Relaxed point defects in SnS (Cmcm)

Each is one defect in a periodic cell, named by the atoms that it adds and removes. Nearby atoms may have rearranged, and its site needn't be the most stable one. Unless it was free, the lattice is the bulk crystal's, which may come from another functional.

S in place of one Sn atom (S25Sn23, charge +2), relaxed in r2SCAN+rVV10:
48
Lattice="0 -11.5658 0 -6.093 -5.7829 8.126 -6.093 -5.7829 -8.126" pbc="T T T"
S -6.163 -13.635 -7.131
Sn -5.897 -7.128 -5.135
S -4.115 -4.015 -5.067
Sn -7.936 -13.122 -4.958
S -6.063 -9.707 -5.025
S -8.249 -15.639 -4.757
Sn -4.394 -10.205 -3.086
S -8.093 -19.182 -2.986
Sn -6.377 -16 -2.976
S -6.029 -13.431 -2.983
Sn -8.351 -10.19 -3.04
S -3.936 -7.652 -2.953
Sn -1.882 -7.033 -1.26
S -10.13 -9.831 -1.132
Sn -9.915 -18.824 -1.02
Sn -7.813 -12.966 -1.007
Sn -3.822 -13.003 -1.021
S -6.09 -9.782 -0.985
S -1.905 -9.72 -1.004
Sn -5.799 -7.224 -0.979
S -4.016 -4.003 -0.973
S -8.149 -15.517 -0.939
S -0.654 -9.762 0.639
S -8.096 -19.242 0.972
Sn -6.333 -15.952 1.007
Sn -10.418 -15.885 0.967
S -6.026 -13.378 0.998
S -10.137 -13.28 1.017
Sn -8.486 -10.233 1.001
Sn -2.193 -4.379 0.98
S -1.953 -13.364 1.144
Sn -4.357 -10.195 1.078
S -3.993 -7.63 1.069
Sn -9.845 -18.804 3.037
S -8.104 -15.514 3.01
Sn -7.869 -12.96 2.986
S -6.118 -9.726 3.019
Sn -5.817 -7.162 3.033
Sn -3.774 -12.976 3.061
S -4.062 -3.989 3.083
S -8.101 -19.205 5.027
Sn -6.223 -15.893 4.963
S -6.08 -13.32 5.04
Sn -8.436 -10.161 4.983
Sn -4.32 -10.164 5.042
S -4.052 -7.56 5.095
Sn -5.837 -7.097 7.135
S -6.152 -9.644 7.2

S in place of one Sn atom (S25Sn23, charge +1, atomic moments summing to 0.7 μB), loosely relaxed in r2SCAN+rVV10:
48
Lattice="0 -11.5658 0 -6.093 -5.7829 8.126 -6.093 -5.7829 -8.126" pbc="T T T"
S -6.159 -13.675 -7.143
Sn -5.913 -7.125 -5.161
S -4.104 -4.005 -5.059
Sn -7.927 -13.1 -4.997
S -6.064 -9.693 -5.033
S -8.301 -15.602 -4.759
Sn -4.401 -10.194 -3.093
S -8.07 -19.167 -3.003
Sn -6.406 -15.988 -2.997
S -6.015 -13.429 -2.987
Sn -8.347 -10.179 -3.046
S -3.934 -7.654 -2.946
Sn -1.866 -7.067 -1.242
S -10.112 -9.802 -1.135
Sn -9.893 -18.802 -1.023
Sn -7.807 -12.962 -1.018
Sn -3.825 -13 -1.035
S -6.088 -9.787 -0.988
S -1.934 -9.738 -0.994
Sn -5.804 -7.233 -0.973
S -4.016 -3.988 -0.971
S -8.163 -15.511 -0.94
S -0.629 -9.818 0.617
S -8.093 -19.235 0.999
Sn -6.345 -15.952 1.014
Sn -10.425 -15.883 0.964
S -6.023 -13.385 1.006
S -10.13 -13.295 1.018
Sn -8.478 -10.224 0.991
Sn -2.2 -4.382 0.976
S -1.96 -13.37 1.136
Sn -4.346 -10.191 1.084
S -3.981 -7.641 1.069
Sn -9.857 -18.8 3.037
S -8.123 -15.525 3.016
Sn -7.852 -12.977 2.994
S -6.113 -9.736 3.046
Sn -5.808 -7.18 3.038
Sn -3.77 -12.97 3.063
S -4.065 -3.969 3.077
S -8.103 -19.202 5.026
Sn -6.236 -15.914 4.966
Sn -8.422 -10.17 4.997
S -6.079 -13.351 5.059
Sn -4.303 -10.151 5.058
S -4.074 -7.552 5.122
Sn -5.828 -7.081 7.134
S -6.165 -9.627 7.202

Sn in place of one S atom (S23Sn25, charge -2), relaxed in r2SCAN+rVV10:
48
Lattice="0 -11.5658 0 -6.093 -5.7829 8.126 -6.093 -5.7829 -8.126" pbc="T T T"
Sn -6.691 -16.215 -7.117
Sn -5.881 -13.536 -7.116
S -6.1 -9.846 -5.155
Sn -5.885 -7.234 -5.085
S -8.225 -15.397 -5.041
Sn -7.722 -12.787 -5.021
S -4.051 -3.892 -5.021
S -7.986 -7.605 -3.208
Sn -6.414 -15.944 -3.112
Sn -8.427 -10.166 -3.082
Sn -4.36 -10.195 -3.05
S -4.069 -7.649 -3.111
S -6.048 -13.388 -2.997
Sn -2.327 -4.374 -3.031
S -8.125 -15.489 -1.053
S -10.142 -9.673 -1.083
S -2.128 -9.614 -1.062
Sn -1.634 -7.006 -1.082
Sn -3.725 -12.962 -1.026
Sn -7.88 -12.936 -1.023
S -6.132 -9.735 -1.022
Sn -5.763 -7.174 -1.014
S -4.115 -3.944 -1.011
Sn -9.837 -18.676 -0.918
Sn -10.404 -15.943 1.008
Sn -6.394 -15.928 1.007
S -10.099 -13.412 1.008
S -6.103 -13.379 1.009
Sn -8.507 -10.162 1.005
Sn -4.401 -10.165 1.009
S -7.986 -7.62 1.012
S -4.053 -7.612 1.007
Sn -2.378 -4.479 1.007
S -1.985 -1.953 1.01
Sn -9.838 -18.676 2.944
Sn -7.882 -12.936 3.048
S -6.126 -9.736 3.05
Sn -5.761 -7.175 3.04
S -4.119 -3.941 3.034
S -8.127 -15.489 3.073
Sn -3.723 -12.96 3.05
S -6.053 -13.389 5.016
Sn -6.415 -15.943 5.123
Sn -4.353 -10.194 5.069
S -4.066 -7.648 5.132
S -7.987 -7.598 5.223
Sn -5.883 -7.231 7.108
S -6.102 -9.843 7.178

Sn in place of one S atom (S23Sn25, charge -1, atomic moments summing to 0.6 μB), relaxed in r2SCAN+rVV10:
48
Lattice="0 -11.5658 0 -6.093 -5.7829 8.126 -6.093 -5.7829 -8.126" pbc="T T T"
Sn -6.69 -16.13 -7.121
Sn -5.853 -13.41 -7.112
S -6.1 -9.769 -5.18
Sn -5.853 -7.192 -5.075
S -8.234 -15.478 -5.037
Sn -7.756 -12.903 -4.988
S -4.059 -3.881 -5.042
S -7.986 -7.662 -3.211
Sn -6.391 -15.957 -3.068
Sn -8.441 -10.198 -3.069
Sn -4.38 -10.18 -3.068
S -4.069 -7.622 -3.122
S -6.056 -13.402 -3.013
Sn -2.346 -4.409 -3.04
S -10.149 -9.666 -1.062
S -2.141 -9.695 -1.067
Sn -1.66 -7.126 -1.115
Sn -9.781 -18.667 -0.954
S -8.129 -15.499 -1.049
Sn -3.743 -12.971 -1.03
Sn -7.86 -12.941 -1.008
S -6.148 -9.71 -1.043
Sn -5.763 -7.159 -1.009
S -4.123 -3.958 -1.019
Sn -10.381 -15.907 1.007
Sn -6.386 -15.939 1.006
S -2.036 -13.475 1.011
S -10.087 -13.371 1.008
S -6.084 -13.392 1.009
Sn -8.505 -10.179 1.008
Sn -4.459 -10.18 1.009
S -7.983 -7.636 1.011
S -4.06 -7.628 1.007
Sn -2.355 -4.454 1.011
Sn -9.775 -18.662 2.982
Sn -7.862 -12.942 3.029
Sn -5.76 -7.16 3.03
S -4.127 -3.955 3.046
S -8.131 -15.499 3.069
Sn -3.742 -12.968 3.057
S -6.142 -9.71 3.07
S -6.059 -13.404 5.031
Sn -6.391 -15.958 5.077
Sn -4.37 -10.177 5.086
S -4.068 -7.618 5.143
S -7.986 -7.66 5.228
Sn -5.852 -7.19 7.099
S -6.102 -9.768 7.201
